Relaxed surfaces of ZnMgO2 (P-4m2)

Miller indices refer to the conventional cell with roughly a = 3.2 Å, c = 4.6 Å. A slab's termination, or an adsorbate's site, needn't be the most stable one. Unless it was free, the lattice is the bulk crystal's, which may come from another functional.

A (100) slab (5 Mg, 10 O and 5 Zn atoms), relaxed in r2SCAN with the first 8 atoms held:
20
Lattice="3.2397 0 0 0 4.4982 0 0 0 28.8988" pbc="T T F"
Mg 1.62 2.249 12.02
O 0 3.36 12.02
Zn 0 0 13.639
O 1.62 1.138 13.639
Mg 1.62 2.249 15.259
O 0 3.36 15.259
Zn 0 0 16.879
O 1.62 1.138 16.879
O 1.62 1.061 7.208
Zn 0 0.187 7.385
Mg 1.62 2.259 8.749
O 0 3.337 8.797
Zn 0 0.008 10.414
O 1.62 1.143 10.396
Mg 1.62 2.255 18.489
O 0 3.37 18.505
O 1.62 1.149 20.13
Zn 0 0.01 20.159
Mg 1.62 2.432 21.585
O 0 3.357 21.735

A (112) slab (7 Mg, 14 O and 7 Zn atoms), relaxed in r2SCAN:
28
Lattice="4.5817 0 0 0 6.4207 0 0 0 23.9689" pbc="T T F"
O 3.487 1.511 7.168
O 3.512 4.768 7.223
Mg 4.493 6.357 7.291
Zn 4.343 3.131 7.412
Zn 2.311 1.522 8.734
Mg 2.3 4.732 8.744
O 1.178 6.332 8.749
O 1.166 3.129 8.788
O 3.457 1.501 10.385
Mg 0.024 3.096 10.404
O 3.451 4.688 10.364
Zn 0.013 6.306 10.373
Mg 2.315 1.458 11.984
O 1.169 3.054 11.992
Zn 2.317 4.668 11.984
O 1.169 6.282 11.977
O 3.457 1.414 13.584
Zn 0.013 3.03 13.596
O 3.451 4.648 13.605
Mg 0.024 6.24 13.565
Zn 2.311 1.394 15.235
O 1.178 3.004 15.22
Mg 2.3 4.604 15.224
O 1.166 6.207 15.181
Zn 4.343 6.204 16.557
Mg 4.493 2.978 16.678
O 3.512 4.568 16.746
O 3.487 1.404 16.801

A (102) slab (7 Mg, 14 O and 7 Zn atoms), relaxed in r2SCAN with the first 12 atoms held:
28
Lattice="3.2397 0 0 0 7.8878 0 0 0 26.3289" pbc="T T F"
O 1.62 0.553 10.866
Mg 1.62 2.517 10.855
O 0 3.151 11.768
Zn 0 5.13 11.779
O 1.62 5.779 12.714
Mg 1.62 7.744 12.703
O 0 0.489 13.615
Zn 0 2.469 13.626
O 1.62 3.118 14.561
Mg 1.62 5.082 14.55
O 0 5.716 15.463
Zn 0 7.695 15.474
Mg 0 6.82 7.08
O 1.62 5.884 7.161
O 0 0.547 8.059
Zn 0 2.339 8.333
Mg 1.62 5.157 8.935
O 1.62 3.185 8.981
O 0 5.771 9.893
Zn 0 7.765 9.898
Mg 1.62 2.381 16.308
O 1.62 0.437 16.535
O 0 3.011 17.23
Zn 0 5.056 17.383
O 1.62 5.5 18.209
Mg 1.62 7.356 18.5
Zn 0 1.841 18.572
O 0 0.253 19.282
